Relaxed structures from a DFT study of the etch step (*O)Si(OH)3 + H2O(g) → *OH + Si(OH)4(g) (H2O breaking the last Si-O back bond, with a neighbouring group of the surface as the proton's relay; once the site has reacted with 1 H2O) on α-quartz SiO2(0001) with 9.7 geminal silanols per nm²

They can include metastable forms, forms that only their symmetry keeps from distorting, and reference structures, such as a clean host or a free molecule. Many lattices were held, and may come from another functional. Learned potentials proposed many of the starting structures, and made any amorphous part.

A slab (28 H, 82 O and 34 Si atoms), relaxed in r2SCAN+rVV10 with the first 56 atoms held:
144
Lattice="12.8783 0 0 -6.4392 11.153 0 0 0 27.5" pbc="T T F"
O 4.898 0.035 6
H 0.004 0.703 6.009
O 0.299 1.628 6
H 8.283 2.296 6.009
O 8.578 3.222 6
H 3.683 3.89 6.009
O 3.978 4.815 6
H -0.916 5.483 6.009
O -0.621 6.408 6
H 7.363 7.076 6.009
O 7.658 8.001 6
H 2.764 8.669 6.009
O 3.058 9.595 6
H -1.836 10.263 6.009
H 6.634 0.006 6.192
H 2.035 1.599 6.192
H 10.314 3.192 6.192
H 5.714 4.786 6.192
H 1.115 6.379 6.192
H -3.484 7.972 6.192
H 4.794 9.565 6.192
O 7.541 0.274 6.441
O 2.942 1.867 6.441
O -1.658 3.46 6.441
O 6.621 5.054 6.441
O 2.022 6.647 6.441
O -2.578 8.24 6.441
O 5.701 9.833 6.441
Si 4.106 0.968 7.098
Si -0.493 2.562 7.098
Si 7.786 4.155 7.098
Si 3.186 5.748 7.098
Si -1.413 7.342 7.098
Si 6.866 8.935 7.098
Si 2.267 10.528 7.098
O 9.677 0.514 7.697
O 5.077 2.107 7.697
O 0.478 3.7 7.697
O 8.757 5.293 7.697
O 4.157 6.887 7.697
O -0.442 8.48 7.697
O -5.042 10.073 7.697
O -0.869 1.538 8.291
O 7.41 3.131 8.291
O 2.81 4.724 8.291
O -1.789 6.317 8.291
O 6.49 7.911 8.291
O 1.891 9.504 8.291
O -2.709 11.097 8.291
Si 10.744 0.739 8.89
Si 6.144 2.333 8.89
Si 1.545 3.926 8.89
Si -3.054 5.519 8.89
Si 5.224 7.113 8.89
Si 0.625 8.706 8.89
Si -3.974 10.299 8.89
O 6.658 0.913 9.452
O 2.055 2.528 9.531
O 10.295 4.106 9.498
O 5.695 5.691 9.482
O 1.084 7.286 9.499
O -3.494 8.878 9.467
O 4.786 10.471 9.48
O 10.05 1.572 10.087
O 5.475 3.158 10.108
O 0.846 4.757 10.084
O 9.132 6.378 10.092
O 4.515 7.937 10.082
O -0.055 9.544 10.087
O -4.647 11.138 10.097
Si 1.761 1.471 10.726
Si 10.002 3.063 10.7
Si 5.422 4.659 10.695
Si 0.806 6.243 10.702
Si -3.756 7.876 10.705
Si 4.457 9.434 10.675
Si -0.1 11.046 10.661
O 4.864 0.137 11.252
O 0.284 1.701 11.341
O 2.986 9.679 11.295
O 8.543 3.279 11.355
O 3.962 4.848 11.363
O -0.644 6.421 11.39
O 7.722 8.202 11.446
O 7.427 0.125 11.836
O -1.747 3.28 11.835
O 6.556 4.92 11.816
O 1.947 6.463 11.828
O -2.589 8.114 11.794
O 5.548 9.632 11.843
O 2.852 1.624 11.921
Si 2.321 10.606 12.443
Si 4.172 0.89 12.505
Si -0.433 2.607 12.471
Si 7.85 4.22 12.478
Si 3.249 5.777 12.478
Si -1.334 7.388 12.489
Si 6.871 9.033 12.538
O 9.817 0.568 12.931
O 0.614 3.722 12.983
O 8.932 5.3 12.988
O 4.299 6.874 13
O -0.231 8.464 12.965
O 5.222 1.948 13.121
O -5.127 10.281 13.132
H -3.461 10.535 13.597
H -5.658 10.819 13.741
O -2.597 10.989 13.704
O -0.833 1.709 13.758
O 7.375 3.368 13.763
O 2.804 4.921 13.783
O -1.834 6.615 13.812
O 6.461 8.113 13.793
O 1.932 9.739 13.753
Si 10.754 0.842 14.233
Si 6.183 2.438 14.328
Si 1.498 4.114 14.278
Si -3.028 5.622 14.295
Si 5.218 7.216 14.296
Si 0.638 8.905 14.257
H -1.196 10.082 14.737
O -2.155 4.362 14.851
O 5.011 10.691 14.866
O 5.956 5.962 14.994
O 7.004 1.275 15.099
O 2.17 2.841 15.056
H 10.311 3.521 15.137
O 1.312 7.708 15.111
H 4.582 9.847 15.111
O -0.332 9.884 15.148
H -0.389 4.841 15.2
H 5.554 5.093 15.198
H 6.643 0.374 15.254
H 8.926 1.598 15.293
O 9.889 1.759 15.274
H 4.297 3.161 15.3
O 5.249 3.35 15.322
O 0.574 5.032 15.258
H 7.969 6.261 15.324
H 0.894 6.837 15.259
H 3.332 7.92 15.303
O 4.29 8.099 15.315
O 8.932 6.292 15.436
H 1.622 2.335 15.662

A slab (28 H, 82 O and 34 Si atoms), relaxed in r2SCAN+rVV10 with the first 56 atoms held:
144
Lattice="12.8783 0 0 -6.4392 11.153 0 0 0 27.5" pbc="T T F"
O 4.898 0.035 6
H 0.004 0.703 6.009
O 0.299 1.628 6
H 8.283 2.296 6.009
O 8.578 3.221 6
H 3.683 3.89 6.009
O 3.978 4.815 6
H -0.916 5.483 6.009
O -0.621 6.408 6
H 7.363 7.076 6.009
O 7.658 8.001 6
H 2.764 8.669 6.009
O 3.058 9.595 6
H -1.836 10.263 6.009
H 6.634 0.006 6.192
H 2.035 1.599 6.192
H 10.314 3.192 6.192
H 5.714 4.786 6.192
H 1.115 6.379 6.192
H -3.484 7.972 6.192
H 4.794 9.565 6.192
O 7.541 0.274 6.441
O 2.942 1.867 6.441
O -1.658 3.46 6.441
O 6.621 5.053 6.441
O 2.022 6.647 6.441
O -2.578 8.24 6.441
O 5.701 9.833 6.441
Si 4.106 0.968 7.098
Si -0.493 2.562 7.098
Si 7.786 4.155 7.098
Si 3.187 5.748 7.098
Si -1.413 7.341 7.098
Si 6.866 8.935 7.098
Si 2.267 10.528 7.098
O 9.677 0.513 7.697
O 5.077 2.107 7.697
O 0.478 3.7 7.697
O 8.757 5.293 7.697
O 4.157 6.887 7.697
O -0.442 8.48 7.697
O -5.042 10.073 7.697
O -0.869 1.538 8.291
O 7.41 3.131 8.291
O 2.81 4.724 8.291
O -1.789 6.317 8.291
O 6.49 7.911 8.291
O 1.891 9.504 8.291
O -2.709 11.097 8.291
Si 10.744 0.739 8.89
Si 6.144 2.333 8.89
Si 1.545 3.926 8.89
Si -3.054 5.519 8.89
Si 5.225 7.113 8.89
Si 0.625 8.706 8.89
Si -3.974 10.299 8.89
O 6.658 0.913 9.451
O 2.055 2.529 9.531
O 10.294 4.106 9.499
O 5.695 5.691 9.482
O 1.086 7.286 9.498
O -3.494 8.879 9.469
O 4.786 10.471 9.479
O 10.051 1.573 10.086
O 5.474 3.157 10.107
O 0.846 4.757 10.084
O 9.131 6.377 10.092
O 4.516 7.938 10.082
O -0.055 9.543 10.087
O -4.648 11.138 10.096
Si 1.759 1.471 10.725
Si 10.001 3.063 10.7
Si 5.421 4.658 10.695
Si 0.805 6.243 10.7
Si -3.757 7.875 10.705
Si 4.455 9.435 10.674
Si -0.102 11.046 10.66
O 4.861 0.137 11.248
O 0.283 1.701 11.342
O 2.983 9.68 11.292
O 8.541 3.279 11.353
O 3.96 4.848 11.36
O -0.646 6.423 11.385
O 7.719 8.2 11.444
O 7.424 0.125 11.837
O -1.75 3.279 11.838
O 6.554 4.917 11.817
O 1.945 6.463 11.829
O -2.593 8.113 11.797
O 5.544 9.632 11.843
O 2.849 1.623 11.921
Si 2.319 10.605 12.442
Si 4.171 0.889 12.503
Si -0.435 2.605 12.472
Si 7.849 4.218 12.477
Si 3.248 5.776 12.476
Si -1.335 7.387 12.487
Si 6.868 9.032 12.536
O 9.814 0.568 12.929
O 0.61 3.721 12.987
O 8.93 5.297 12.988
O 4.298 6.873 12.999
O -0.232 8.463 12.964
O 5.218 1.949 13.12
O -5.126 10.279 13.126
H -3.462 10.535 13.595
H -5.657 10.827 13.725
O -2.599 10.988 13.702
O -0.835 1.706 13.759
O 7.376 3.364 13.762
O 2.802 4.919 13.78
O -1.831 6.609 13.809
O 6.457 8.115 13.793
O 1.931 9.738 13.751
Si 10.75 0.841 14.232
Si 6.181 2.437 14.326
Si 1.497 4.114 14.28
Si -3.029 5.622 14.295
Si 5.216 7.215 14.296
Si 0.637 8.903 14.256
H -1.198 10.078 14.736
O -2.163 4.362 14.86
O 5.001 10.69 14.869
O 5.956 5.963 14.995
O 7 1.271 15.095
O 2.169 2.841 15.058
H 10.303 3.518 15.137
O 1.314 7.708 15.109
H 4.573 9.844 15.108
O -0.333 9.88 15.147
H -0.389 4.843 15.203
H 5.556 5.093 15.196
H 6.64 0.371 15.251
H 8.922 1.599 15.291
O 9.885 1.761 15.271
H 4.298 3.162 15.302
O 5.25 3.35 15.321
O 0.573 5.033 15.26
H 7.969 6.268 15.318
H 0.895 6.837 15.258
H 3.328 7.918 15.301
O 4.286 8.098 15.314
O 8.932 6.308 15.427
H 1.622 2.337 15.666
